Relaxed structures: SrHfO3/PbTi0.5Ge0.5O3 on KNbO3(001)

Each layer is strained to the substrate's lattice, and an alloy is one ordered cell. In a superlattice, the layers' middles were held while the interfaces relaxed.

Bulk PbTi0.5Ge0.5O3, strained in its (001) plane, started from a⁻a⁻c⁻ tilts (PbTi0.5Ge0.5O3), relaxed in r2SCAN:
{"group": "C2/m", "cell": {"a": 9.457, "b": 5.652, "c": 5.652, "beta": 126.69}, "sites": [["Ge", "2b", 0, 0.5, 0], ["O", "4i", 0.2458, 0.5, 0.2456], ["O", "8j", 0.0002, 0.2539, 0.2462], ["Pb", "4i", 0.25, 0, 0.2502], ["Ti", "2c", 0, 0, 0.5]]}

A superlattice of the two layers (5 Ge, 13 Hf, 72 O, 11 Pb, 13 Sr and 6 Ti atoms), relaxed in r2SCAN:
120
Lattice="5.652 0 0 0 5.652 0 -0.0004 -0.0415 48.0269" pbc="T T T"
O 2.792 2.741 1.928
Pb 5.586 3.088 1.887
O 0.021 5.521 1.921
Pb 2.916 0.243 1.963
Ge 0.041 0.112 3.768
O 1.429 1.326 3.823
O 4.253 1.279 3.762
Ti 2.776 2.99 3.819
O 1.376 4.216 3.825
O 4.246 4.159 3.777
O 5.632 5.58 5.646
Pb 2.845 0.196 5.685
O 2.85 2.754 5.74
Pb 5.614 2.957 5.728
Ti 0 0 7.584
O 1.435 1.435 7.582
O 4.217 1.435 7.586
Ge 2.826 2.826 7.584
O 1.435 4.217 7.582
O 4.217 4.217 7.586
O 2.823 2.826 9.448
O 0.002 0 9.511
Pb 2.826 0 9.48
Pb -0.001 2.826 9.48
Ge 0 0 11.375
O 1.391 1.391 11.378
O 4.261 1.391 11.373
Ti 2.826 2.826 11.375
O 1.391 4.261 11.378
O 4.261 4.261 11.373
O 5.649 0 13.24
Pb 2.825 0 13.271
Pb 0 2.826 13.271
O 2.828 2.826 13.303
Ti 0.114 -0.001 15.163
O 1.373 1.426 15.152
O 4.147 1.419 15.168
Ge 2.917 2.829 15.169
O 1.375 4.225 15.153
O 4.146 4.237 15.171
Pb 3.049 0.01 17.002
O 2.702 2.824 17.016
O 5.562 0.007 17.119
Pb 0.249 2.817 17.113
Ge 0.077 -0.015 18.99
O 1.314 1.388 19.03
O 4.192 1.41 18.965
Ti 3 2.841 18.976
O 1.317 4.249 19.007
O 4.184 4.286 18.967
Sr 2.854 0.012 20.826
O 5.554 0.006 20.841
Pb 0.208 2.785 20.824
O 2.773 2.825 20.867
O 1.099 1.729 22.94
O 1.741 4.564 22.899
Hf 0.004 -0.008 22.951
O 3.908 1.08 22.988
Hf 2.853 2.824 22.984
O 4.534 3.946 23.124
O 0.108 0.029 25.036
Sr 2.814 -0.006 25.026
O 2.72 2.784 25.049
Sr 0.036 2.81 25.058
Hf 0.007 -0.01 27.126
O 4.578 1.736 27.089
Hf 2.831 2.812 27.135
O 3.916 4.556 27.054
O 1.754 1.066 27.203
O 1.087 3.897 27.182
Sr 2.852 -0.022 29.217
O 5.563 -0.022 29.217
O 2.914 2.825 29.22
Sr 5.638 2.814 29.219
Hf 0 -0.016 31.306
O 1.078 1.732 31.256
Hf 2.826 2.81 31.306
O 1.748 4.558 31.256
O 3.904 1.062 31.356
O 4.574 3.888 31.356
O 0.081 -0.019 33.396
Sr 2.808 -0.019 33.396
Sr 0.017 2.807 33.396
O 2.745 2.807 33.396
O 4.574 1.726 35.436
O 3.904 4.552 35.436
Hf 0 -0.022 35.486
O 1.748 1.056 35.536
Hf 2.826 2.804 35.486
O 1.078 3.882 35.536
Sr 2.843 -0.026 37.576
O 5.571 -0.026 37.576
O 2.907 2.8 37.576
Sr 5.634 2.8 37.576
O 1.078 1.721 39.607
O 1.747 4.552 39.589
Hf 0 -0.025 39.657
O 3.909 1.06 39.724
Hf 2.823 2.805 39.653
O 4.57 3.882 39.703
Sr 2.802 -0.023 41.741
Sr 0.024 2.816 41.734
O 2.707 2.831 41.729
O 0.1 5.591 41.741
O 4.567 1.723 43.708
Hf 5.641 -0.02 43.816
Hf 2.82 2.803 43.802
O 3.897 4.553 43.771
O 1.736 1.057 43.868
O 1.075 3.89 43.92
Sr 2.824 -0.011 45.932
O 5.512 0.022 45.914
O 2.958 2.747 45.859
Sr 5.616 2.809 45.931
O 1.442 4.328 47.725
Ti 5.64 0.021 47.833
O 1.254 1.429 47.78
O 4.126 1.189 47.936
Hf 2.799 2.838 47.892
O 4.407 4.094 47.895
